Relaxed crystal structures

Na2SiTeO6 (R3), relaxed in r2SCAN+rVV10:
{"group": "R3", "cell": {"a": 4.972, "c": 15.729}, "sites": [["Na", "3a", 0, 0, 0.355], ["Na", "3a", 0, 0, 0.6401], ["Te", "3a", 0, 0, 0.1599], ["Si", "3a", 0, 0, 0.8349], ["O", "9b", 0.3456, 0.0608, 0.2308], ["O", "9b", 0.3579, 0.2972, 0.0975]]}

K2SiTeO6 (R3), relaxed in r2SCAN+rVV10:
{"group": "R3", "cell": {"a": 5.04, "c": 18.187}, "sites": [["K", "3a", 0, 0, 0.357], ["K", "3a", 0, 0, 0.6446], ["Te", "3a", 0, 0, 0.1659], ["Si", "3a", 0, 0, 0.836], ["O", "9b", 0.3488, 0.0709, 0.2258], ["O", "9b", 0.3538, 0.2838, 0.1094]]}

LiSi4Te (P-3m1), relaxed in r2SCAN+rVV10:
{"group": "P-3m1", "cell": {"a": 3.98, "c": 18.772}, "sites": [["Si", "2c", 0, 0, 0.0627], ["Si", "2d", "1/3", "2/3", 0.1015], ["Si", "2d", "1/3", "2/3", 0.2272], ["Si", "2d", "2/3", "1/3", 0.2651], ["Te", "2d", "2/3", "1/3", 0.398], ["Li", "2d", "1/3", "2/3", 0.4534]]}

Rb2BaSi2Te2O12 (R-3), relaxed in r2SCAN+rVV10:
{"group": "R-3", "cell": {"a": 5.029, "c": 36.882}, "sites": [["Ba", "3a", 0, 0, 0], ["Rb", "6c", 0, 0, 0.1522], ["Si", "6c", 0, 0, 0.2552], ["Te", "6c", 0, 0, 0.4116], ["O", "18f", 0.9814, 0.5931, 0.1069], ["O", "18f", 0.9817, 0.3799, 0.0497]]}

CsLaSi2Te2O12 (P-3), relaxed in r2SCAN+rVV10:
{"group": "P-3", "cell": {"a": 4.947, "c": 12.005}, "sites": [["La", "1a", 0, 0, 0], ["Cs", "1b", 0, 0, 0.5], ["Si", "2d", "2/3", "1/3", 0.2212], ["Te", "2d", "1/3", "2/3", 0.2232], ["O", "6g", 0.9785, 0.6101, 0.3028], ["O", "6g", 0.9836, 0.3753, 0.1291]]}

CsLaSi2Te2O12 (P-3), relaxed in PBEsol:
{"group": "P-3", "cell": {"a": 4.97, "c": 11.996}, "sites": [["La", "1a", 0, 0, 0], ["Cs", "1b", 0, 0, 0.5], ["Si", "2d", "2/3", "1/3", 0.2206], ["Te", "2d", "1/3", "2/3", 0.2229], ["O", "6g", 0.9776, 0.6084, 0.3035], ["O", "6g", 0.9824, 0.3729, 0.1281]]}

Rb2Ba3Si4Te4O24 (R-3), relaxed in r2SCAN+rVV10:
{"group": "R-3", "cell": {"a": 4.999, "c": 71.776}, "sites": [["Ba", "3a", 0, 0, 0], ["Ba", "6c", 0, 0, 0.0806], ["Rb", "6c", 0, 0, 0.1591], ["Si", "6c", 0, 0, 0.2124], ["Si", "6c", 0, 0, 0.3736], ["Te", "6c", 0, 0, 0.4543], ["Te", "6c", 0, 0, 0.293], ["O", "18f", 0.9813, 0.5947, 0.1357], ["O", "18f", 0.9815, 0.3783, 0.1063], ["O", "18f", 0.0186, 0.6209, 0.0549], ["O", "18f", 0.0186, 0.3977, 0.0257]]}

BaSiTeO6 (P312), relaxed in r2SCAN+rVV10:
{"group": "P312", "cell": {"a": 4.97, "c": 5.813}, "sites": [["Ba", "1a", 0, 0, 0], ["Te", "1d", "1/3", "2/3", 0.5], ["Si", "1f", "2/3", "1/3", 0.5], ["O", "6l", 0.9814, 0.3776, 0.3196]]}

Rb2Sr3Si4Te4O24 (R-3), relaxed in r2SCAN+rVV10:
{"group": "R-3", "cell": {"a": 4.979, "c": 68.085}, "sites": [["Sr", "3a", 0, 0, 0], ["Sr", "6c", 0, 0, 0.0788], ["Rb", "6c", 0, 0, 0.1586], ["Si", "6c", 0, 0, 0.215], ["Si", "6c", 0, 0, 0.3727], ["Te", "6c", 0, 0, 0.4516], ["Te", "6c", 0, 0, 0.2939], ["O", "18f", 0.9815, 0.5953, 0.1339], ["O", "18f", 0.981, 0.3719, 0.103], ["O", "18f", 0.0188, 0.6261, 0.0547], ["O", "18f", 0.0188, 0.3926, 0.0241]]}

Cs2Sr3Si4Te4O24 (R-3), relaxed in r2SCAN+rVV10:
{"group": "R-3", "cell": {"a": 4.962, "c": 74.541}, "sites": [["Sr", "3a", 0, 0, 0], ["Sr", "6c", 0, 0, 0.0722], ["Cs", "6c", 0, 0, 0.1477], ["Si", "6c", 0, 0, 0.2249], ["Si", "6c", 0, 0, 0.3694], ["Te", "6c", 0, 0, 0.4416], ["Te", "6c", 0, 0, 0.2972], ["O", "18f", 0.9818, 0.6, 0.1225], ["O", "18f", 0.9806, 0.3715, 0.0944], ["O", "18f", 0.0189, 0.6269, 0.0501], ["O", "18f", 0.0189, 0.3919, 0.0221]]}

Rb2Ca3Si4Te4O24 (R-3), relaxed in r2SCAN+rVV10:
{"group": "R-3", "cell": {"a": 4.956, "c": 64.817}, "sites": [["Ca", "3a", 0, 0, 0], ["Ca", "6c", 0, 0, 0.077], ["Rb", "6c", 0, 0, 0.158], ["Si", "6c", 0, 0, 0.2175], ["Si", "6c", 0, 0, 0.3719], ["Te", "6c", 0, 0, 0.4489], ["Te", "6c", 0, 0, 0.2948], ["O", "18f", 0.9819, 0.5954, 0.132], ["O", "18f", 0.9801, 0.3631, 0.0998], ["O", "18f", 0.0191, 0.6329, 0.0544], ["O", "18f", 0.0191, 0.386, 0.0226]]}

Rb2Ca3Si4Te4O24 (R-3), relaxed in r2SCAN+rVV10:
{"group": "R-3", "cell": {"a": 5.014, "c": 67.992}, "sites": [["Ca", "3a", 0, 0, 0], ["Rb", "6c", 0, 0, 0.078], ["Ca", "6c", 0, 0, 0.1582], ["Si", "6c", 0, 0, 0.205], ["Si", "6c", 0, 0, 0.37], ["Te", "6c", 0, 0, 0.4612], ["Te", "6c", 0, 0, 0.2969], ["O", "18f", 0.9794, 0.5825, 0.1458], ["O", "18f", 0.9746, 0.3564, 0.1149], ["O", "18f", 0.0184, 0.6172, 0.0517], ["O", "18f", 0.0196, 0.3856, 0.0213]]}
